Relaxed point defects in Zr2Ni3Ga5 (Cmc21)

Each is one defect in a periodic cell, named by the atoms that it adds and removes. Nearby atoms may have rearranged, and its site needn't be the most stable one. Unless it was free, the lattice is the bulk crystal's, which may come from another functional.

One interstitial He atom (Ga40HeNi24Zr16), relaxed in r2SCAN with the lattice free:
81
Lattice="8.0383 -0.0456 6.3656 8.0382 0.0445 -6.3655 -10.0486 11.7525 -0.083" pbc="T T T"
Ga 0.012 10.6 -5.28
Ga 4.019 4.963 -4.908
Ni 2.008 9.27 -4.922
Ni 6.025 1.192 -4.535
Ga 2.01 6.913 -4.365
Ga 8.075 2.294 -4
Ga 4.019 2.271 -3.857
Ga 0.008 8.928 -3.235
Ga 4.009 8.919 -3.236
Zr -2.032 11.259 -3.208
Zr 2.009 11.378 -3.225
Zr 2 4.069 -3.1
Zr 6.039 4.067 -3.104
Ni 4.02 6.516 -3.05
Ni 0 6.524 -3.026
Ga 2.046 1.196 -2.058
Ga 5.989 1.197 -2.056
Ga 9.975 1.22 -1.941
Ga -2.014 6.755 -1.699
Ga 2.017 6.796 -1.734
Ga 6.022 6.793 -1.731
Ni 0.075 2.544 -1.613
Ni 7.962 2.545 -1.611
Ni 4.017 2.549 -1.452
Ni -4.03 10.583 -1.425
Ni -0.015 10.6 -1.444
Ni 4.028 10.598 -1.443
Ga 0.004 4.923 -1.188
Ga 4.019 4.932 -1.186
Ga 8.029 4.923 -1.183
Ga -6.029 9.35 -1.032
Ga -2.013 9.41 -0.988
Ga 2.003 9.439 -1.035
Ga 6.034 9.417 -0.993
Zr 4.022 0.336 -0.032
Zr 12.056 0.48 0.042
Ga 1.904 2.867 0.038
Ga 6.131 2.863 0.038
Zr 0.055 0.458 0.065
Zr 7.987 0.459 0.066
He 12.06 2.576 0.055
Zr -4.018 7.693 0.121
Zr -0.003 7.708 0.104
Zr 4.016 7.736 0.099
Zr 8.038 7.705 0.122
Ga -1.545 2.907 0.217
Ga 9.589 2.905 0.212
Ni -2.035 5.216 0.16
Ni 10.073 5.213 0.16
Ni 2.006 5.294 0.167
Ni 6.028 5.288 0.17
Ga -0.01 10.561 1.023
Ga 4.028 10.571 1.026
Ga -4.028 10.548 1.084
Ni 2.011 9.251 1.413
Ga 0.017 4.984 1.464
Ga 8.021 4.984 1.469
Ga 4.015 5.12 1.46
Ni -2.009 9.229 1.453
Ni 6.028 9.243 1.451
Ga 4.019 2.536 1.635
Ni 10.051 1.143 1.829
Ni 2.086 1.16 1.924
Ni 5.954 1.156 1.925
Ga -2.007 6.868 2
Ga 2.012 6.922 2.038
Ga 6.023 6.91 2.041
Ga 8.003 2.252 2.364
Ga -0.009 8.873 3.112
Ga 4.027 8.88 3.114
Zr 2.007 11.179 3.106
Zr -1.993 11.215 3.151
Zr 2.031 3.997 3.268
Zr 6.006 3.992 3.265
Ni 0 6.469 3.338
Ni 4.018 6.487 3.386
Ni 4.019 2.194 3.934
Ga 6.101 1.175 4.427
Ga 2.012 6.702 4.667
Ni 0.013 10.54 4.939
Ga 4.021 4.73 5.144
